Relaxed structures from a DFT study of H2 adsorbed on Ir(111) precovered with 1.9 acac per nm²

They can include metastable forms and reference structures, such as a clean host or a free molecule. Learned potentials proposed many of the starting structures, and made any amorphous part.

A slab (C15H23Ir150O6), relaxed in rev-vdW-DF2 with the first 100 atoms held:
194
Lattice="13.643 0 0 -6.8215 11.8152 0 0 0 30" pbc="T T F"
Ir 1.364 0.788 6
Ir 4.093 0.788 6
Ir 6.821 0.788 6
Ir 9.55 0.788 6
Ir 12.279 0.788 6
Ir 0 3.151 6
Ir 2.729 3.151 6
Ir 5.457 3.151 6
Ir 8.186 3.151 6
Ir 10.914 3.151 6
Ir -1.364 5.514 6
Ir 1.364 5.514 6
Ir 4.093 5.514 6
Ir 6.822 5.514 6
Ir 9.55 5.514 6
Ir -2.729 7.877 6
Ir 0 7.877 6
Ir 2.729 7.877 6
Ir 5.457 7.877 6
Ir 8.186 7.877 6
Ir -4.093 10.24 6
Ir -1.364 10.24 6
Ir 1.364 10.24 6
Ir 4.093 10.24 6
Ir 6.822 10.24 6
Ir 0 0 8.228
Ir 2.729 0 8.228
Ir 5.457 0 8.228
Ir 8.186 0 8.228
Ir 10.914 0 8.228
Ir -1.364 2.363 8.228
Ir 1.364 2.363 8.228
Ir 4.093 2.363 8.228
Ir 6.822 2.363 8.228
Ir 9.55 2.363 8.228
Ir -2.729 4.726 8.228
Ir 0 4.726 8.228
Ir 2.729 4.726 8.228
Ir 5.457 4.726 8.228
Ir 8.186 4.726 8.228
Ir -4.093 7.089 8.228
Ir -1.364 7.089 8.228
Ir 1.364 7.089 8.228
Ir 4.093 7.089 8.228
Ir 6.821 7.089 8.228
Ir -5.457 9.452 8.228
Ir -2.729 9.452 8.228
Ir 0 9.452 8.228
Ir 2.729 9.452 8.228
Ir 5.457 9.452 8.228
Ir 0 1.575 10.456
Ir 2.729 1.575 10.456
Ir 5.457 1.575 10.456
Ir 8.186 1.575 10.456
Ir 10.914 1.575 10.456
Ir -1.364 3.938 10.456
Ir 1.364 3.938 10.456
Ir 4.093 3.938 10.456
Ir 6.822 3.938 10.456
Ir 9.55 3.938 10.456
Ir -2.729 6.301 10.456
Ir 0 6.301 10.456
Ir 2.729 6.301 10.456
Ir 5.457 6.301 10.456
Ir 8.186 6.301 10.456
Ir -4.093 8.665 10.456
Ir -1.364 8.665 10.456
Ir 1.364 8.665 10.456
Ir 4.093 8.665 10.456
Ir 6.821 8.665 10.456
Ir -5.457 11.027 10.456
Ir -2.729 11.027 10.456
Ir 0 11.027 10.456
Ir 2.729 11.027 10.456
Ir 5.457 11.027 10.456
Ir 1.364 0.788 12.684
Ir 4.093 0.788 12.684
Ir 6.821 0.788 12.684
Ir 9.55 0.788 12.684
Ir 12.279 0.788 12.684
Ir 0 3.151 12.684
Ir 2.729 3.151 12.684
Ir 5.457 3.151 12.684
Ir 8.186 3.151 12.684
Ir 10.914 3.151 12.684
Ir -1.364 5.514 12.684
Ir 1.364 5.514 12.684
Ir 4.093 5.514 12.684
Ir 6.822 5.514 12.684
Ir 9.55 5.514 12.684
Ir -2.729 7.877 12.684
Ir 0 7.877 12.684
Ir 2.729 7.877 12.684
Ir 5.457 7.877 12.684
Ir 8.186 7.877 12.684
Ir -4.093 10.24 12.684
Ir -1.364 10.24 12.684
Ir 1.364 10.24 12.684
Ir 4.093 10.24 12.684
Ir 6.822 10.24 12.684
Ir -1.362 2.361 14.891
Ir 1.372 2.364 14.894
Ir 4.103 2.357 14.901
Ir 6.82 2.357 14.903
Ir 9.539 2.356 14.895
Ir -2.73 4.726 14.893
Ir 0.01 4.729 14.887
Ir 2.739 4.738 14.893
Ir 5.473 4.733 14.941
Ir 8.174 4.726 14.938
Ir -1.36 7.092 14.883
Ir 1.378 7.103 14.913
Ir 4.092 7.1 14.909
Ir 6.811 7.082 14.949
Ir 9.534 7.086 14.914
Ir -2.738 9.445 14.891
Ir 2.729 9.448 14.921
Ir 5.46 9.441 14.935
Ir 8.177 9.438 14.906
Ir 0.009 9.46 14.946
Ir -6.806 11.799 14.929
Ir -4.109 11.802 14.903
Ir -1.358 11.814 14.902
Ir 1.352 11.812 14.916
Ir 4.099 11.811 14.881
Ir -2.726 11.031 17.039
Ir -0.006 1.601 17.079
Ir 2.72 1.593 17.07
Ir 10.928 1.581 17.077
Ir -1.347 3.943 17.08
Ir 1.362 3.937 17.08
Ir 4.067 3.904 17.054
Ir 6.85 3.939 17.11
Ir 9.612 3.936 17.057
Ir -2.695 6.303 17.073
Ir -0.002 6.282 17.072
Ir 5.441 6.274 17.107
Ir 8.23 6.296 17.124
Ir -1.391 8.639 17.063
Ir 1.335 8.637 17.128
Ir 0.012 11.023 17.132
Ir -5.443 11.067 17.142
Ir 2.762 11.078 17.066
Ir 5.448 11.056 17.077
Ir 5.432 1.561 17.151
Ir 8.2 1.588 17.187
Ir 2.744 6.281 17.186
Ir -4.077 8.691 17.178
Ir 4.074 8.711 17.16
Ir 6.822 8.664 17.153
O 7.274 3.557 19.044
C 7.451 2.193 19.125
O 4.929 6.14 19.061
C 3.639 6.633 19.128
C -4.787 9.275 19.129
O -4.965 10.639 19.075
C 6.024 1.563 19.194
O 8.039 6.302 19.199
C 3.762 8.191 19.202
C 7.431 8.614 19.197
O 1.452 8.807 19.218
O -0.266 11.044 19.232
C 6.002 0.227 19.775
H 5.379 2.253 19.761
C 7.517 7.279 19.798
H 4.66 8.441 19.788
C 2.585 8.835 19.773
H 6.79 9.282 19.795
H -2.828 9.388 20.009
H 9.368 2.353 20.099
H 2.867 4.868 20.091
C 2.865 5.955 20.248
C -3.792 8.905 20.218
H 8.593 0.756 20.295
C 8.409 1.839 20.253
H 1.822 6.3 20.289
H -3.624 7.821 20.267
H -0.495 7.918 20.755
H 4.233 0.122 20.93
H 3.391 10.363 21.005
C 5.32 0.002 21.088
C 2.678 9.526 21.098
H 7.981 2.177 21.216
H 3.357 6.168 21.218
C 7.093 7.05 21.215
H -4.162 9.265 21.197
H 6.012 7.237 21.293
H -0.738 7.621 21.404
H 1.698 9.91 21.406
H 7.302 6.014 21.51
H -1.306 10.807 21.467
H 5.626 0.762 21.822
H 7.604 7.758 21.886
H 3.081 8.843 21.863

A slab (C15H23Ir150O6), relaxed in rev-vdW-DF2 with the first 100 atoms held:
194
Lattice="13.643 0 0 -6.8215 11.8152 0 0 0 30" pbc="T T F"
Ir 1.364 0.788 6
Ir 4.093 0.788 6
Ir 6.821 0.788 6
Ir 9.55 0.788 6
Ir 12.279 0.788 6
Ir 0 3.151 6
Ir 2.729 3.151 6
Ir 5.457 3.151 6
Ir 8.186 3.151 6
Ir 10.914 3.151 6
Ir -1.364 5.514 6
Ir 1.364 5.514 6
Ir 4.093 5.514 6
Ir 6.822 5.514 6
Ir 9.55 5.514 6
Ir -2.729 7.877 6
Ir 0 7.877 6
Ir 2.729 7.877 6
Ir 5.457 7.877 6
Ir 8.186 7.877 6
Ir -4.093 10.24 6
Ir -1.364 10.24 6
Ir 1.364 10.24 6
Ir 4.093 10.24 6
Ir 6.822 10.24 6
Ir 0 0 8.228
Ir 2.729 0 8.228
Ir 5.457 0 8.228
Ir 8.186 0 8.228
Ir 10.914 0 8.228
Ir -1.364 2.363 8.228
Ir 1.364 2.363 8.228
Ir 4.093 2.363 8.228
Ir 6.822 2.363 8.228
Ir 9.55 2.363 8.228
Ir -2.729 4.726 8.228
Ir 0 4.726 8.228
Ir 2.729 4.726 8.228
Ir 5.457 4.726 8.228
Ir 8.186 4.726 8.228
Ir -4.093 7.089 8.228
Ir -1.364 7.089 8.228
Ir 1.364 7.089 8.228
Ir 4.093 7.089 8.228
Ir 6.821 7.089 8.228
Ir -5.457 9.452 8.228
Ir -2.729 9.452 8.228
Ir 0 9.452 8.228
Ir 2.729 9.452 8.228
Ir 5.457 9.452 8.228
Ir 0 1.575 10.456
Ir 2.729 1.575 10.456
Ir 5.457 1.575 10.456
Ir 8.186 1.575 10.456
Ir 10.914 1.575 10.456
Ir -1.364 3.938 10.456
Ir 1.364 3.938 10.456
Ir 4.093 3.938 10.456
Ir 6.822 3.938 10.456
Ir 9.55 3.938 10.456
Ir -2.729 6.301 10.456
Ir 0 6.301 10.456
Ir 2.729 6.301 10.456
Ir 5.457 6.301 10.456
Ir 8.186 6.301 10.456
Ir -4.093 8.665 10.456
Ir -1.364 8.665 10.456
Ir 1.364 8.665 10.456
Ir 4.093 8.665 10.456
Ir 6.821 8.665 10.456
Ir -5.457 11.027 10.456
Ir -2.729 11.027 10.456
Ir 0 11.027 10.456
Ir 2.729 11.027 10.456
Ir 5.457 11.027 10.456
Ir 1.364 0.788 12.684
Ir 4.093 0.788 12.684
Ir 6.821 0.788 12.684
Ir 9.55 0.788 12.684
Ir 12.279 0.788 12.684
Ir 0 3.151 12.684
Ir 2.729 3.151 12.684
Ir 5.457 3.151 12.684
Ir 8.186 3.151 12.684
Ir 10.914 3.151 12.684
Ir -1.364 5.514 12.684
Ir 1.364 5.514 12.684
Ir 4.093 5.514 12.684
Ir 6.822 5.514 12.684
Ir 9.55 5.514 12.684
Ir -2.729 7.877 12.684
Ir 0 7.877 12.684
Ir 2.729 7.877 12.684
Ir 5.457 7.877 12.684
Ir 8.186 7.877 12.684
Ir -4.093 10.24 12.684
Ir -1.364 10.24 12.684
Ir 1.364 10.24 12.684
Ir 4.093 10.24 12.684
Ir 6.822 10.24 12.684
Ir 1.354 2.357 14.895
Ir 4.095 2.36 14.892
Ir 6.829 2.364 14.895
Ir 9.561 2.356 14.901
Ir 12.277 2.357 14.904
Ir -2.712 4.733 14.94
Ir -0.011 4.727 14.938
Ir 2.729 4.726 14.893
Ir 5.467 4.729 14.887
Ir 8.197 4.737 14.893
Ir -4.094 7.1 14.911
Ir -1.374 7.084 14.947
Ir 1.347 7.086 14.914
Ir 4.096 7.092 14.883
Ir 6.835 7.101 14.913
Ir -2.727 9.441 14.935
Ir -0.009 9.439 14.91
Ir 2.719 9.445 14.891
Ir 8.185 9.447 14.922
Ir 5.465 9.46 14.946
Ir -4.087 11.81 14.881
Ir -1.349 11.798 14.93
Ir 1.349 11.803 14.904
Ir 4.099 11.813 14.904
Ir 6.81 11.811 14.916
Ir 2.732 11.032 17.042
Ir 2.742 1.582 17.079
Ir 5.451 1.6 17.08
Ir 8.178 1.594 17.071
Ir -1.336 3.941 17.108
Ir 1.427 3.938 17.057
Ir 4.112 3.942 17.083
Ir 6.82 3.937 17.08
Ir 9.527 3.903 17.054
Ir -2.742 6.277 17.102
Ir 0.045 6.297 17.126
Ir 2.763 6.303 17.074
Ir 5.455 6.281 17.072
Ir 4.066 8.639 17.063
Ir 6.792 8.635 17.126
Ir 5.47 11.022 17.133
Ir -5.424 11.077 17.068
Ir -2.739 11.056 17.077
Ir 0.015 11.067 17.143
Ir 0.013 1.59 17.182
Ir 10.889 1.56 17.154
Ir 8.206 6.278 17.189
Ir -4.115 8.714 17.164
Ir -1.365 8.665 17.153
Ir 1.382 8.69 17.179
O -0.915 3.56 19.044
C -0.733 2.197 19.122
O -3.23 6.163 19.056
C 9.113 6.631 19.128
C 0.669 9.271 19.128
O 0.495 10.637 19.075
C 11.485 1.564 19.197
O -0.157 6.303 19.199
C -4.437 8.189 19.204
C -0.757 8.617 19.199
O 6.886 8.775 19.215
O 5.202 11.046 19.233
C 11.469 0.228 19.779
H 10.84 2.253 19.765
C -0.686 7.279 19.795
H -3.546 8.454 19.794
C 8.015 8.803 19.779
H -1.397 9.289 19.795
H 2.63 9.374 20.011
H 1.197 2.355 20.059
H 8.427 4.84 20.081
C 0.24 1.847 20.237
C 8.367 5.925 20.248
C 1.662 8.898 20.219
H 0.419 0.764 20.288
H 7.309 6.217 20.299
H 1.822 7.812 20.269
H 9.708 0.137 20.948
C 10.795 0.004 21.096
C 8.089 9.459 21.123
H -4.826 10.285 21.062
H -0.166 2.2 21.204
H 8.857 6.152 21.215
C -1.12 7.044 21.208
H 1.292 9.261 21.197
H -2.153 7.396 21.339
H -1.059 5.976 21.449
H 7.11 9.851 21.423
H 4.163 10.806 21.47
H 11.116 0.758 21.831
H -0.484 7.628 21.894
H 8.468 8.751 21.876
H 4.91 1.89 23.295
H 4.481 1.814 23.905

A slab (C15H23Ir150O6), relaxed in rev-vdW-DF2 with the first 100 atoms held:
194
Lattice="13.643 0 0 -6.8215 11.8152 0 0 0 30" pbc="T T F"
Ir 1.364 0.788 6
Ir 4.093 0.788 6
Ir 6.821 0.788 6
Ir 9.55 0.788 6
Ir 12.279 0.788 6
Ir 0 3.151 6
Ir 2.729 3.151 6
Ir 5.457 3.151 6
Ir 8.186 3.151 6
Ir 10.914 3.151 6
Ir -1.364 5.514 6
Ir 1.364 5.514 6
Ir 4.093 5.514 6
Ir 6.822 5.514 6
Ir 9.55 5.514 6
Ir -2.729 7.877 6
Ir 0 7.877 6
Ir 2.729 7.877 6
Ir 5.457 7.877 6
Ir 8.186 7.877 6
Ir -4.093 10.24 6
Ir -1.364 10.24 6
Ir 1.364 10.24 6
Ir 4.093 10.24 6
Ir 6.822 10.24 6
Ir 0 0 8.228
Ir 2.729 0 8.228
Ir 5.457 0 8.228
Ir 8.186 0 8.228
Ir 10.914 0 8.228
Ir -1.364 2.363 8.228
Ir 1.364 2.363 8.228
Ir 4.093 2.363 8.228
Ir 6.822 2.363 8.228
Ir 9.55 2.363 8.228
Ir -2.729 4.726 8.228
Ir 0 4.726 8.228
Ir 2.729 4.726 8.228
Ir 5.457 4.726 8.228
Ir 8.186 4.726 8.228
Ir -4.093 7.089 8.228
Ir -1.364 7.089 8.228
Ir 1.364 7.089 8.228
Ir 4.093 7.089 8.228
Ir 6.821 7.089 8.228
Ir -5.457 9.452 8.228
Ir -2.729 9.452 8.228
Ir 0 9.452 8.228
Ir 2.729 9.452 8.228
Ir 5.457 9.452 8.228
Ir 0 1.575 10.456
Ir 2.729 1.575 10.456
Ir 5.457 1.575 10.456
Ir 8.186 1.575 10.456
Ir 10.914 1.575 10.456
Ir -1.364 3.938 10.456
Ir 1.364 3.938 10.456
Ir 4.093 3.938 10.456
Ir 6.822 3.938 10.456
Ir 9.55 3.938 10.456
Ir -2.729 6.301 10.456
Ir 0 6.301 10.456
Ir 2.729 6.301 10.456
Ir 5.457 6.301 10.456
Ir 8.186 6.301 10.456
Ir -4.093 8.665 10.456
Ir -1.364 8.665 10.456
Ir 1.364 8.665 10.456
Ir 4.093 8.665 10.456
Ir 6.821 8.665 10.456
Ir -5.457 11.027 10.456
Ir -2.729 11.027 10.456
Ir 0 11.027 10.456
Ir 2.729 11.027 10.456
Ir 5.457 11.027 10.456
Ir 1.364 0.788 12.684
Ir 4.093 0.788 12.684
Ir 6.821 0.788 12.684
Ir 9.55 0.788 12.684
Ir 12.279 0.788 12.684
Ir 0 3.151 12.684
Ir 2.729 3.151 12.684
Ir 5.457 3.151 12.684
Ir 8.186 3.151 12.684
Ir 10.914 3.151 12.684
Ir -1.364 5.514 12.684
Ir 1.364 5.514 12.684
Ir 4.093 5.514 12.684
Ir 6.822 5.514 12.684
Ir 9.55 5.514 12.684
Ir -2.729 7.877 12.684
Ir 0 7.877 12.684
Ir 2.729 7.877 12.684
Ir 5.457 7.877 12.684
Ir 8.186 7.877 12.684
Ir -4.093 10.24 12.684
Ir -1.364 10.24 12.684
Ir 1.364 10.24 12.684
Ir 4.093 10.24 12.684
Ir 6.822 10.24 12.684
Ir -1.362 2.36 14.892
Ir 1.372 2.364 14.895
Ir 4.103 2.357 14.901
Ir 6.82 2.357 14.904
Ir 9.539 2.357 14.896
Ir -2.729 4.726 14.893
Ir 0.01 4.729 14.888
Ir 2.739 4.738 14.893
Ir 5.474 4.733 14.941
Ir 8.174 4.726 14.938
Ir -1.361 7.092 14.884
Ir 1.377 7.103 14.914
Ir 4.092 7.1 14.91
Ir 6.811 7.083 14.949
Ir 9.533 7.086 14.914
Ir -2.738 9.445 14.891
Ir 2.729 9.448 14.922
Ir 5.46 9.441 14.936
Ir 8.177 9.439 14.909
Ir 0.009 9.46 14.948
Ir -6.805 11.798 14.93
Ir -4.108 11.803 14.904
Ir -1.358 11.814 14.903
Ir 1.352 11.812 14.917
Ir 4.099 11.81 14.881
Ir -2.726 11.031 17.041
Ir -0.006 1.6 17.08
Ir 2.72 1.593 17.071
Ir 10.928 1.582 17.079
Ir -1.345 3.942 17.081
Ir 1.363 3.937 17.081
Ir 4.068 3.904 17.055
Ir 6.851 3.94 17.11
Ir 9.612 3.937 17.058
Ir -2.695 6.302 17.074
Ir -0.003 6.282 17.073
Ir 5.441 6.275 17.107
Ir 8.23 6.297 17.125
Ir -1.39 8.639 17.064
Ir 1.334 8.636 17.13
Ir 0.013 11.023 17.133
Ir -5.442 11.067 17.144
Ir 2.762 11.079 17.067
Ir 5.448 11.057 17.078
Ir 5.432 1.562 17.151
Ir 8.201 1.588 17.187
Ir 2.743 6.281 17.187
Ir -4.075 8.689 17.177
Ir 4.075 8.713 17.16
Ir 6.822 8.665 17.154
O 7.276 3.558 19.044
C 7.451 2.194 19.126
O 4.931 6.142 19.06
C 3.639 6.635 19.128
C -4.782 9.268 19.128
O -4.953 10.634 19.076
C 6.024 1.568 19.194
O 8.029 6.303 19.199
C 3.764 8.19 19.204
C 7.433 8.617 19.199
O 1.452 8.807 19.222
O -0.27 11.048 19.234
C 5.99 0.231 19.771
H 5.379 2.26 19.758
C 7.501 7.28 19.795
H 4.663 8.442 19.785
C 2.591 8.849 19.765
H 6.795 9.29 19.796
H -2.819 9.359 20.007
H 9.368 2.348 20.1
H 2.859 4.87 20.085
C 2.867 5.957 20.248
C -3.79 8.889 20.216
H 8.587 0.755 20.299
C 8.407 1.838 20.254
H 1.827 6.31 20.298
H -3.636 7.802 20.266
H 4.192 0.102 20.873
H 3.443 10.393 20.947
C 5.276 0.002 21.066
C 2.7 9.585 21.065
H 7.979 2.18 21.216
H 3.367 6.162 21.214
C 7.063 7.044 21.207
H -4.156 9.254 21.195
H 6.025 7.385 21.329
H 1.731 10.014 21.35
H 7.134 5.978 21.452
H -1.346 10.811 21.455
H 5.547 0.77 21.805
H 7.688 7.638 21.895
H 3.071 8.918 21.858
H 2.31 6.817 23.73
H 1.654 7.174 23.66
